Relaxed structures: amorphous SiO2/HfO2 with an oxide layer of 50% Tc and 50% Y

Each slab has the added oxide between SiO2 below and HfO2 above. Learned potentials melted, quenched and relaxed it. DFT then relaxed only its middle, for up to 12 steps.

A slab (Hf24O116Si24Tc4Y4), relaxed in r2SCAN:
172
Lattice="10.5 0 0 0 10.5 0 0 0 31" pbc="T T F"
O 3.967 4.629 5.244
O 3.258 1.998 5.48
O 1.226 3.705 5.536
O 4.621 7.228 5.577
Si 2.859 3.557 5.839
O 6.643 5.344 5.907
Si 5.016 5.669 5.991
O 6.356 9.007 6.242
O 9.648 1.973 6.308
O 9.304 4.615 6.287
O 8.404 7.239 6.345
O 3.869 9.921 6.296
Si 10.417 3.417 6.518
Si 4.815 8.59 6.511
O 8.76 9.915 6.469
Si 3.644 0.997 6.726
Si 8.084 5.656 6.672
Si 7.81 8.662 6.874
Si 8.967 0.831 7.257
O 5.014 1.647 7.315
O 2.965 3.715 7.451
O 4.716 5.544 7.569
O 7.546 1.38 7.815
O 2.458 1.23 7.868
O 0.539 3.223 8.037
O 4.599 8.04 8.041
O 2.336 6.853 8.225
O 8.011 5.58 8.301
Si 2.073 2.758 8.403
Si 6.07 1.26 8.462
Si 3.93 6.607 8.467
O 7.625 8.585 8.507
O 9.85 0.458 8.551
O 5.637 10.237 8.83
O 10.43 6.488 9.025
O 0.984 8.976 9.116
Si 1.233 7.379 9.322
Si 9.068 5.766 9.506
O 5.809 2.268 9.637
Si 6.662 9.279 9.621
Si 0.142 10.215 9.731
O 2.552 3.103 9.901
O 4.287 6.447 10.065
O 9.49 4.336 10.203
O 0.969 0.927 10.444
O 7.415 10.414 10.54
O 5.944 8.323 10.644
O 6.604 4.439 10.67
O 8.239 6.515 10.697
O 1.595 7.013 10.865
O 9.806 9.532 10.934
Si 6.018 3.002 11.017
Si 3.034 3.303 11.436
Si 4.954 7.257 11.361
Si 7.281 5.563 11.617
O 4.589 3.024 11.749
Si 9.65 4.124 11.804
O 2.768 4.832 11.847
O 7.096 2.167 11.909
Si 7.314 0.576 11.987
Si 0.824 1.498 11.968
O 10.104 2.601 12.09
Si 1.67 5.973 12.102
O 6.037 6.348 12.241
O 2.197 2.248 12.333
O 0.238 5.189 12.376
O 3.974 7.909 12.418
O 8.306 4.696 12.583
Si 9.797 9.672 12.569
O 5.919 0.065 12.756
O 8.487 0.105 12.942
O 0.55 0.207 12.912
O 9.746 8.27 13.247
O 1.781 6.66 13.533
O 3.647 0.035 14.344
Y 2.986 8.18 14.395
Tc 5.332 10.335 14.435
Y 10.25 6.612 14.551
O 5.553 8.73 14.892
O 2.367 3.369 14.972
O 0.802 8.576 15.317
O 8.16 6.604 15.387
O 6.029 0.881 15.58
O 9.848 0.317 15.779
O 3.219 7.442 16.292
O 2.067 0.158 16.417
O 0.569 5.915 16.355
Tc 2.485 3.189 16.637
Tc 0.594 9.873 16.561
O 5.798 6.18 16.778
O 3.897 2.197 16.909
Tc 7.382 6.683 16.95
O 0.923 2.662 17.135
O 2.94 4.741 17.259
O 7.194 2.899 17.426
Hf 1.917 6.719 17.493
O 7.451 8.294 17.543
Y 9.044 1.799 17.556
O 0.771 8.439 17.837
Hf 5.755 1.488 17.869
O 8.212 5.66 18.054
O 10.423 0.11 18.157
O 7.419 0.38 18.235
O 4.596 10.418 18.28
O 2.573 6.133 19.353
O 5.476 2.667 19.497
O 9.183 2.77 19.457
O 2.531 3.087 19.508
Y 7.346 4.066 19.545
O 5.571 5.388 19.662
O 5.739 8.139 19.678
O 9.205 8.104 19.651
Hf 7.489 9.341 19.7
O 2.285 8.774 19.894
Hf 0.3 9.457 19.891
Hf 3.801 4.585 19.984
Hf 4.21 9.564 20.029
O 8.941 10.493 20.567
O 6.112 0.026 20.656
O 0.787 0.764 20.661
O 3.711 0.709 21.094
O 7.673 5.726 21.08
O 0.5 6.012 21.127
Hf 9.417 1.849 21.189
Hf 2.174 2.094 21.155
Hf 5.796 6.837 21.221
Hf 2.196 7.102 21.218
Hf 5.536 1.764 21.329
Hf 9.265 6.918 21.312
O 3.85 5.847 21.536
O 7.436 2.738 21.552
O 4.006 3.22 21.704
O 4.094 8.331 21.731
O 7.449 8.264 21.678
O 0.433 8.478 21.721
O 0.463 3.059 21.778
O 2.228 1.929 23.371
O 5.725 1.931 23.369
O 9.223 1.928 23.366
O 2.227 7.179 23.37
O 5.721 7.179 23.371
O 9.226 7.178 23.367
O 2.229 4.456 23.562
O 5.722 4.457 23.564
O 9.227 4.454 23.562
O 2.228 9.705 23.563
O 5.724 9.707 23.561
O 9.226 9.706 23.562
Hf 0.478 3.34 23.85
Hf 0.476 8.591 23.848
Hf 3.975 3.339 23.854
Hf 7.474 3.34 23.851
Hf 3.976 8.589 23.852
Hf 7.475 8.591 23.851
Hf 2.228 0.675 24.954
Hf 5.726 0.676 24.953
Hf 9.227 0.678 24.951
Hf 2.228 5.925 24.953
Hf 5.725 5.925 24.955
Hf 9.227 5.926 24.95
O 0.472 1.971 25.324
O 3.98 1.969 25.329
O 7.478 1.97 25.326
O 0.473 7.22 25.32
O 3.976 7.218 25.328
O 7.477 7.217 25.321
O 0.479 4.778 25.377
O 3.974 4.775 25.385
O 7.475 4.776 25.377
O 0.478 10.03 25.375
O 3.977 10.027 25.381
O 7.475 10.028 25.377

A slab (Hf24O116Si24Tc4Y4), relaxed in r2SCAN:
172
Lattice="10.5 0 0 0 10.5 0 0 0 31" pbc="T T F"
O 2.502 4.258 5.171
O 5.231 5.897 5.393
O 10.445 3.09 5.589
Si 3.899 4.96 5.82
O 7.493 2.953 6.015
O 7.966 6.501 6.05
O 4.702 3.563 6.148
Si 1.437 3.488 6.184
Si 9.06 3.06 6.53
Si 6.396 6.218 6.537
O 0.376 6.528 6.563
O 2.119 2.193 6.848
O 3.147 6.063 6.793
Si 6.14 3.351 6.897
Si 9.309 6.097 6.933
O 9.16 4.525 7.174
O 5.918 7.503 7.393
O 1.319 4.409 7.544
O 6.425 4.864 7.474
Si 1.668 5.991 7.483
O 9.197 1.808 7.563
O 5.834 2.175 7.967
O 5.696 10.062 8.131
O 3.481 0.656 8.213
Si 2.323 1.757 8.4
O 9.209 6.753 8.381
Si 5.029 0.92 8.631
Si 6.169 8.598 8.552
O 7.749 8.847 8.744
O 0.892 1.212 8.922
Si 9.854 1.72 9.046
O 1.892 6.64 8.963
O 3.015 2.984 9.221
Si 8.837 7.88 9.43
O 9.886 3.139 9.802
O 10.095 8.819 9.916
O 9.026 0.708 9.993
O 5.491 8.269 9.984
O 5.067 0.893 10.255
Si 1.517 6.088 10.448
O 0.003 5.512 10.525
Si 3.224 3.443 10.737
O 8.287 7.226 10.826
Si 9.749 10.082 10.885
O 2.521 4.898 10.966
Si 9.933 4.091 11.115
O 4.716 3.626 11.306
O 0.579 0.225 11.539
O 1.677 7.308 11.493
Y 5.073 9.656 11.462
O 2.393 2.351 11.617
O 8.434 4.086 11.777
O 8.682 9.521 12.013
Si 1.707 1.073 12.306
O 0.34 3.678 12.342
Si 8.601 7.887 12.268
O 2.994 0.118 12.589
Si 5.176 3.876 12.859
O 5.63 5.466 13.022
Si 1.088 7.361 13.022
O 9.966 7.436 12.958
O 6.526 3.003 13.176
Si 8.028 3.609 13.277
O 7.373 7.501 13.258
O 4.43 8.764 13.391
O 1.072 1.54 13.727
Y 1.915 4.116 13.705
O 1.631 8.735 13.677
O 3.974 3.56 13.837
Si 3.08 9.468 13.807
O 1.534 6.131 13.891
Si 6.793 6.131 13.896
O 8.955 2.475 14.017
O 7.929 4.995 14.183
Si 10.386 2.125 14.703
O 2.929 10.178 15.258
O 0.558 3.435 15.368
O 6.188 6.591 15.393
O 10.322 0.957 15.866
O 7.669 0.6 15.97
O 2.945 6.268 16.17
O 1.026 8.268 16.534
Hf 1.445 10.242 16.499
O 2.378 1.977 16.942
O 4.877 0.456 16.975
Tc 6.638 6.89 17.118
O 0.248 5.744 17.211
Tc 1.709 6.733 17.205
O 8.29 7.084 17.196
O 9.01 2.726 17.333
Tc 8.464 1.088 17.354
O 4.857 3.065 17.438
Y 0.747 3.58 17.607
Tc 3.976 1.675 17.685
O 5.923 8.295 17.722
O 6.168 5.553 18.083
O 9.585 10.42 18.091
O 2.347 10.265 18.177
O 2.336 4.792 18.281
O 7.242 1.108 18.588
O 2.365 7.331 18.656
O 4.032 1.385 19.46
O 0.206 3.634 19.82
O 0.732 1.058 20.035
O 4.402 6.477 20.031
O 7.874 9.248 20.048
Y 5.959 10.282 20.003
O 7.7 3.901 20.12
O 4.354 3.975 20.128
O 7.795 6.443 20.061
O 0.726 8.985 20.122
O 4.13 9.22 20.112
Hf 2.697 5.338 20.173
O 0.693 6.125 20.26
Hf 9.642 10.233 20.311
Hf 2.379 10.292 20.257
Hf 6.039 5.283 20.402
Hf 9.415 5.218 20.528
O 5.975 1.52 21.33
O 9.18 1.392 21.399
Hf 0.694 2.547 21.437
O 2.608 1.401 21.601
Hf 4.214 2.626 21.56
Hf 7.637 2.646 21.642
Hf 4.28 7.848 21.6
Hf 7.746 7.857 21.602
Hf 0.785 7.649 21.662
O 2.353 3.928 21.819
O 2.589 6.685 21.804
O 6.042 6.674 21.886
O 9.442 6.657 21.977
O 6.016 9.195 22.008
O 9.496 3.902 22.089
O 5.975 3.989 22.097
O 2.43 9.185 22.059
O 9.518 9.196 22.065
O 0.722 2.805 23.709
O 4.22 2.805 23.709
O 7.722 2.807 23.708
O 0.723 8.055 23.711
O 4.221 8.055 23.712
O 7.725 8.056 23.711
O 0.726 0.081 23.905
O 4.225 0.081 23.905
O 7.726 0.082 23.902
O 0.728 5.332 23.906
O 4.226 5.331 23.905
O 7.727 5.334 23.903
Hf 2.476 4.217 24.195
Hf 5.976 4.218 24.193
Hf 9.476 4.219 24.193
Hf 2.475 9.467 24.197
Hf 5.976 9.469 24.194
Hf 9.475 9.468 24.195
Hf 0.726 1.554 25.293
Hf 4.226 1.554 25.293
Hf 7.727 1.554 25.291
Hf 0.728 6.803 25.295
Hf 4.228 6.802 25.295
Hf 7.728 6.803 25.294
O 2.477 0.405 25.719
O 5.978 0.406 25.718
O 9.476 0.406 25.719
O 2.472 2.847 25.668
O 5.973 2.848 25.664
O 9.473 2.848 25.664
O 2.479 5.655 25.72
O 5.979 5.656 25.719
O 9.477 5.656 25.719
O 2.473 8.097 25.67
O 5.974 8.098 25.667
O 9.476 8.098 25.668

A slab (Hf24O116Si24Tc4Y4), relaxed in r2SCAN:
172
Lattice="10.5 0 0 0 10.5 0 0 0 31" pbc="T T F"
O 4.016 4.548 5.464
O 9.2 5.596 5.536
O 5.059 8.904 5.545
O 1.372 5.433 5.583
O 3.246 7.139 5.644
O 6.581 5.103 5.67
O 7.426 7.683 5.709
O 5.934 2.507 5.828
O 7.062 10.428 5.782
O 8.515 2.015 5.931
O 2.529 9.743 5.922
O 0.161 3.307 6.104
Si 5.436 4.038 6.136
Si 2.9 5.617 6.051
Si 7.759 6.128 6.118
O 0.315 0.647 6.234
Si 3.629 8.592 6.216
Si 6.535 8.962 6.211
Si 0.003 4.905 6.257
Si 7.073 1.446 6.361
Si 9.963 1.967 6.634
Si 1.467 10.311 7.007
O 2.956 5.472 7.677
O 7.894 6.068 7.729
O 0.84 8.974 7.726
O 5.168 4.098 7.751
O 6.391 8.9 7.85
O 10.377 5.223 7.856
O 3.792 8.636 7.851
O 7.075 1.338 7.98
O 2.117 0.875 8.081
O 5.305 6.587 8.21
O 9.82 1.981 8.254
Si 4.356 5.309 8.475
O 4.625 1.343 8.559
Si 5.158 8.145 8.592
Si 9.157 5.873 8.709
Si 3.171 1.217 9.223
Si 6.106 1.752 9.22
O 9.82 7.293 9.234
Si 0.288 8.588 9.192
O 9.822 9.89 9.483
Si 9.938 1 9.597
O 6.702 3.212 9.689
O 2.731 2.627 9.955
O 4.057 5.046 10.034
O 8.603 5.054 9.953
O 4.577 8.287 10.121
O 1.651 8.374 10.101
O 3.211 10.495 10.256
O 0.821 1.143 10.471
O 6.02 0.943 10.637
Si 3.117 8.929 10.597
O 8.853 1.575 10.651
Si 7.423 4.262 10.706
Si 1.499 2.535 10.998
O 0.181 3.492 11.076
O 6.29 5.24 11.302
Si 4.755 4.683 11.469
O 4.864 3.067 11.701
Si 9.425 2.631 11.756
Si 5.458 1.586 12.034
O 8.186 3.617 12.008
O 3.114 8.837 12.227
O 4.203 0.727 12.622
O 2.004 2.5 12.554
O 4.027 5.298 12.743
O 10.053 1.853 13.051
O 6.538 1.621 13.197
Si 3.245 10.104 13.214
O 1.768 0.175 13.602
Si 1.086 1.664 13.621
O 8.159 8.776 13.98
O 4 9.626 14.607
O 8.599 5.735 14.692
Y 3.919 4.991 14.804
O 0.091 8.414 15.028
O 3.999 2.832 15.114
O 9.297 0.428 15.234
Y 6.035 2.007 15.154
O 1.04 2.131 15.174
Tc 9.133 9.186 15.27
O 6.199 4.551 15.41
O 6.28 7.834 15.364
O 3.777 7.13 15.493
O 8.044 2.884 15.621
Tc 4.801 8.48 15.779
Tc 7.927 4.793 15.893
O 6.159 0.073 16.149
O 2.262 4.63 16.365
Hf 9.836 2.094 16.505
O 9.694 4.17 16.627
Hf 2.753 2.663 16.669
O 2.877 0.438 16.781
O 1.949 8.306 16.914
O 8.425 8.767 16.87
O 7.731 5.766 17.285
O 4.76 8.728 17.441
O 0.305 10.482 17.397
Tc 1.865 9.814 17.631
O 8.524 1.349 17.836
O 0.926 2.621 17.769
Hf 0.742 4.981 17.84
Hf 7.102 10.395 17.858
O 10.227 6.619 18.017
O 4.078 2.642 18.052
Hf 8.705 7.576 18.944
O 6.133 0.93 19.188
O 2.166 4.559 19.227
O 7.048 8.909 19.2
O 2.456 9.653 19.256
O 10.032 4.105 19.451
O 9.838 8.981 19.531
O 6.418 3.675 19.622
Hf 4.809 2.405 19.947
Y 8.312 2.521 19.884
Hf 1.211 2.776 19.956
O 10.363 1.379 20.27
O 2.792 1.639 20.291
O 8.238 6.245 20.384
O 4.953 6.293 20.654
O 0.899 6.484 21.018
O 8.002 0.82 21.094
Hf 6.362 5.091 21.076
Y 2.92 5.621 21.087
Hf 6.458 10.021 21.065
Hf 9.939 5.273 21.2
Hf 9.798 10.13 21.151
Hf 3.1 10.304 21.245
O 4.909 0.942 21.341
O 4.651 3.798 21.522
O 1.077 3.816 21.638
O 8.227 3.889 21.645
O 4.595 9.002 21.57
O 8.13 8.926 21.698
O 1.224 9.518 21.654
O 2.911 5.009 23.267
O 6.413 5.01 23.266
O 9.911 5.009 23.265
O 2.909 10.261 23.278
O 6.412 10.26 23.276
O 9.909 10.261 23.281
O 2.911 2.48 23.465
O 6.408 2.481 23.466
O 9.909 2.482 23.467
O 2.911 7.735 23.47
O 6.409 7.734 23.47
O 9.91 7.734 23.471
Hf 1.161 3.595 23.747
Hf 4.66 3.594 23.75
Hf 8.159 3.596 23.748
Hf 1.161 8.849 23.763
Hf 4.661 8.847 23.76
Hf 8.16 8.848 23.761
Hf 2.91 1.012 24.86
Hf 6.41 1.01 24.859
Hf 9.909 1.013 24.862
Hf 2.91 6.256 24.852
Hf 6.409 6.257 24.852
Hf 9.909 6.255 24.853
O 1.16 4.961 25.223
O 4.661 4.96 25.223
O 8.162 4.962 25.223
O 1.161 10.215 25.238
O 4.664 10.213 25.234
O 8.158 10.214 25.237
O 1.16 2.157 25.277
O 4.658 2.155 25.281
O 8.158 2.157 25.278
O 1.16 7.401 25.282
O 4.659 7.401 25.282
O 8.158 7.402 25.281

A slab (Hf24O116Si24Tc4Y4), relaxed in r2SCAN:
172
Lattice="10.5 0 0 0 10.5 0 0 0 31" pbc="T T F"
O 6.726 3.791 5.234
O 4.233 2.712 5.304
O 1.91 1.123 5.694
O 9.252 4.657 5.73
Si 5.255 3.833 5.919
O 4.84 5.424 5.898
O 0.233 6.815 6.047
O 0.331 9.541 6.069
Si 3.357 1.663 6.22
Si 7.985 3.82 6.262
O 4.16 0.255 6.448
O 8.543 8.26 6.523
O 8.288 2.269 6.581
Si 10.364 5.351 6.686
Si 10.164 8.204 6.682
Si 1.011 0.326 6.795
O 1.026 4.237 6.829
O 6.202 9.382 6.922
O 4.175 7.852 7.054
Si 4.406 6.244 7.264
Si 4.647 9.438 7.301
O 10.489 1.35 7.501
O 2.946 2.609 7.501
O 5.408 3.419 7.516
Si 7.622 9.087 7.576
O 7.623 4.59 7.652
O 3.037 5.492 7.655
Si 8.918 1.454 7.819
Si 2.288 4.052 7.83
O 8.337 10.475 7.913
O 1.908 10.267 8.019
O 9.9 5.67 8.218
O 10.433 8.205 8.297
Si 6.268 4.406 8.505
O 5.475 5.844 8.472
O 4.267 9.809 8.842
O 7.386 8.302 8.961
O 8.599 2.178 9.216
Si 10.288 6.881 9.224
O 1.526 3.834 9.275
Si 2.793 10.192 9.328
O 6.825 3.882 9.983
O 1.18 6.657 10.019
O 2.993 1.096 10.109
O 2.126 9.096 10.261
O 3.811 7.094 10.425
O 9.14 7.207 10.38
Si 8.207 3.06 10.462
Si 7.713 8.019 10.525
Si 0.721 3.685 10.675
O 9.568 4.001 10.744
Si 2.281 7.571 10.807
O 6.508 6.999 11.044
O 0.681 2.136 11.178
O 7.854 9.477 11.396
O 7.865 1.879 11.572
Si 4.947 6.754 11.565
Si 3.271 1.136 11.685
O 1.722 4.48 11.701
O 3.646 2.662 12.149
O 4.376 5.248 12.083
O 4.399 0.126 12.249
Si 8.182 0.379 12.264
O 2.138 7.705 12.387
O 2.002 0.415 12.473
Si 3.14 4.244 12.474
O 9.801 0.394 12.578
Si 0.625 1.311 12.567
O 4.866 7.829 12.752
Hf 3.437 8.987 13.381
O 7.414 0.474 13.713
O 0.885 2.269 13.831
O 6.251 3.488 13.794
O 10.069 7.463 13.934
Y 5.228 1.311 14.044
O 2.723 4.215 14.05
O 8.283 5.375 14.389
O 1.559 9.291 14.541
Si 2.094 2.869 14.807
O 5.733 6.096 14.806
Tc 7.461 4.02 14.91
O 3.356 7.37 14.916
O 4.413 9.904 14.853
O 3.36 1.901 14.992
O 8.637 2.738 15.036
Tc 0.071 8.586 15.05
O 9.372 9.835 15.179
Hf 8.065 0.834 15.895
Tc 4.618 6.713 15.904
O 6.212 1.57 16.032
O 1.342 3.09 16.221
O 6.813 4.267 16.491
O 0.221 7.841 16.621
O 5.513 7.994 16.724
O 4.187 5.38 16.895
Y 3.699 10.21 16.886
O 1.436 10.44 17.056
O 9.34 1.498 17.414
O 7.535 10.075 17.368
O 2.944 8.275 17.524
Hf 1.194 1.806 17.706
Y 5.102 2.915 17.681
O 3.214 1.713 17.839
O 8.06 6.962 18.015
Hf 1.239 8.681 18.303
Hf 6.579 8.66 18.564
O 6.541 1.791 18.918
O 4.953 9.839 18.907
Hf 8.282 0.749 19.042
O 9.405 4.618 19.043
O 6.774 4.457 19.144
Tc 8.032 5.676 19.195
O 0.573 7.008 19.21
O 0.114 10.338 19.334
O 5.902 6.93 19.4
O 1.09 2.894 19.511
O 4.52 3.273 19.766
O 7.647 9.593 19.892
O 2.465 8.98 20.208
O 8.328 2.377 20.502
Hf 10.087 3.239 20.741
O 3.026 5.833 20.749
Hf 6.276 2.907 20.756
O 8.197 6.244 20.76
Hf 4.276 10.138 20.752
O 2.766 0.966 21.02
Y 2.849 3.137 21.038
Hf 4.862 6.501 20.98
Hf 1.23 6.732 20.994
Hf 1.062 10.238 21.099
O 5.375 1.32 21.523
O 0.313 4.953 21.513
O 0.172 1.538 21.619
O 5.577 4.764 21.611
O 0.293 8.417 21.643
O 4.959 8.428 21.59
O 1.554 3.166 23.228
O 6.804 3.169 23.227
O 1.552 6.656 23.229
O 6.803 6.659 23.229
O 1.55 10.157 23.225
O 6.8 10.162 23.224
O 4.277 3.159 23.428
O 9.525 3.16 23.422
O 4.274 6.657 23.428
O 9.524 6.659 23.425
O 4.272 10.155 23.422
O 9.523 10.161 23.416
Hf 0.138 1.41 23.707
Hf 5.386 1.407 23.709
Hf 0.141 4.91 23.712
Hf 5.391 4.909 23.715
Hf 0.137 8.409 23.708
Hf 5.386 8.407 23.711
Hf 2.802 3.156 24.815
Hf 8.052 3.158 24.811
Hf 2.801 6.654 24.817
Hf 8.052 6.659 24.814
Hf 2.799 10.153 24.812
Hf 8.051 10.159 24.808
O 1.504 1.411 25.181
O 3.944 1.401 25.235
O 6.755 1.413 25.181
O 9.197 1.407 25.233
O 1.507 4.909 25.19
O 3.95 4.905 25.241
O 6.758 4.912 25.191
O 9.2 4.907 25.235
O 1.504 8.406 25.184
O 3.945 8.406 25.239
O 6.756 8.414 25.182
O 9.197 8.412 25.233

A slab (Hf24O116Si24Tc4Y4), relaxed in r2SCAN:
172
Lattice="10.5 0 0 0 10.5 0 0 0 31" pbc="T T F"
O 2.177 1.953 5.114
O 4.917 3.121 5.376
O 10.025 1.533 5.532
O 7.594 2.522 5.628
O 1.139 9.95 5.634
O 7.888 10.375 5.761
Si 1.027 1.058 5.892
Si 3.613 2.255 5.887
O 4.228 0.771 6.061
Si 8.544 1.323 6.177
Si 6.32 3.353 6.213
O 6.665 4.953 6.22
O 7.317 7.693 6.158
O 0.892 7.412 6.372
O 9.104 5.886 6.494
O 3.289 8.769 6.512
O 0.946 4.78 6.715
Si 1.653 8.799 6.681
Si 7.544 6.204 6.801
Si 7.343 9.203 6.761
Si 0.102 6.146 7.022
Si 4.272 9.977 7.03
O 3.107 3.1 7.187
O 5.803 9.532 7.153
O 1.308 1.248 7.498
O 6.145 2.661 7.691
Si 2.081 4.221 7.722
O 8.712 1.345 7.821
O 8.376 9.32 8.041
O 3.034 5.487 8.078
O 1.35 9.315 8.223
O 3.615 0.023 8.415
O 7.179 6.339 8.379
Si 2.012 0.276 8.609
O 10.498 6.438 8.602
Si 8.544 0.18 8.945
Si 6.095 3.161 9.234
O 1.261 4.115 9.166
O 5.106 4.404 9.182
Si 4.122 5.645 9.305
O 5.026 7.003 9.353
O 7.053 0.478 9.483
O 7.586 3.567 9.691
Si 0.455 5.427 9.798
Si 6.606 6.903 9.762
O 9.583 10.452 10.086
O 1.574 0.447 10.206
O 5.503 2.184 10.405
O 7.098 8.332 10.381
O 9.663 4.835 10.565
Si 5.993 0.668 10.663
O 4.646 10.276 10.687
O 3.546 5.593 10.809
Si 8.066 4.525 10.912
O 7.094 5.839 10.882
O 1.216 6.311 10.917
O 3.034 8.233 10.943
Si 0.275 0.025 11.153
Si 2.659 6.743 11.552
Si 4.085 9.183 11.704
Si 6.926 8.895 11.909
O 6.788 0.035 11.962
O 0.199 9.118 12.03
O 10.362 1.184 12.208
O 5.422 8.285 12.299
O 8.188 3.909 12.356
O 1.966 4.193 12.779
O 9.922 6.576 12.783
O 8.181 8.523 12.82
Si 9.757 8.115 12.93
O 3.838 2.069 12.953
Y 10.142 4.474 13.039
O 2.99 6.906 13.119
O 3.605 9.719 13.148
O 4.773 4.717 13.237
Tc 3.477 3.68 13.486
Si 10.175 1.13 13.848
O 10.045 2.671 14.306
O 1.058 0.472 14.393
Hf 4.251 8.104 14.363
O 8.996 0.296 14.627
O 10.111 8.24 14.62
Y 3.277 0.819 14.885
O 5.961 8.872 14.977
O 3.237 3.438 15.158
O 9.727 4.876 15.26
O 7.486 3.111 15.4
O 3.241 9.239 15.602
O 7.799 6.709 15.768
Y 7.048 10.45 15.845
Tc 9.233 7.507 16.047
O 5.23 1.196 16.129
Tc 8.979 3.468 16.083
O 3.615 6.831 16.082
Y 0.289 0.025 16.439
O 2.032 1.385 16.575
O 9.555 1.942 16.738
O 8.8 9.022 16.849
O 10.231 6.681 17.093
O 1.498 8.735 17.218
Tc 3.103 8.021 17.279
O 8.565 4.275 17.565
O 4.485 8.821 17.802
Hf 5.3 1.75 18.043
O 6.351 3.389 18.227
O 6.804 0.365 18.277
Hf 1.997 2.015 18.397
O 0.647 3.45 18.457
O 0.642 0.444 18.618
O 3.689 3.229 18.578
O 3.645 0.644 18.651
O 2.726 7.169 18.823
O 5.564 6.046 19.303
O 9.066 5.88 19.438
Hf 7.283 4.555 19.459
Hf 10.489 4.426 19.946
Hf 4.049 4.665 19.884
O 2.022 5.116 20.106
Hf 7.095 0.009 20.262
O 9.017 0.394 20.422
O 5.506 1.402 20.429
O 0.083 8.418 20.419
Hf 3.753 0.164 20.536
O 8.723 3.428 20.465
O 7.5 8.483 20.456
Hf 0.434 10.448 20.472
O 1.996 1.552 20.583
O 5.191 9.256 20.639
O 5.751 3.954 20.757
Hf 1.916 7.21 20.786
O 2.366 9.23 20.797
Hf 5.703 7.34 20.873
Hf 9.015 7.265 20.882
O 7.302 6.018 21.269
O 0.211 6.095 21.327
O 3.853 6.402 21.274
O 3.634 3.628 21.892
O 0.32 3.539 21.954
O 7.252 0.898 22.282
Hf 5.536 2.536 22.333
O 0.283 0.975 22.371
O 3.752 1.081 22.404
Hf 8.994 2.494 22.5
Hf 2.02 2.48 22.552
O 7.287 3.369 22.63
O 2.008 6.965 22.995
O 5.51 6.964 22.989
O 9.023 6.96 22.994
Hf 0.28 5.427 23.193
Hf 3.78 5.43 23.192
Hf 7.285 5.428 23.191
O 2.029 4.441 23.69
O 5.53 4.444 23.689
O 9.029 4.438 23.699
O 2.013 9.535 23.671
O 5.519 9.537 23.66
O 9.013 9.531 23.674
Hf 0.259 0.134 24.219
Hf 3.76 0.136 24.209
Hf 7.262 0.135 24.22
O 2.019 1.471 24.374
O 5.518 1.471 24.376
O 9.02 1.467 24.392
Hf 2.016 7.867 24.8
Hf 5.517 7.872 24.795
Hf 9.019 7.864 24.802
O 0.27 6.613 24.939
O 3.77 6.617 24.932
O 7.27 6.619 24.929
O 0.265 9.053 25.52
O 3.772 9.058 25.512
O 7.259 9.056 25.52
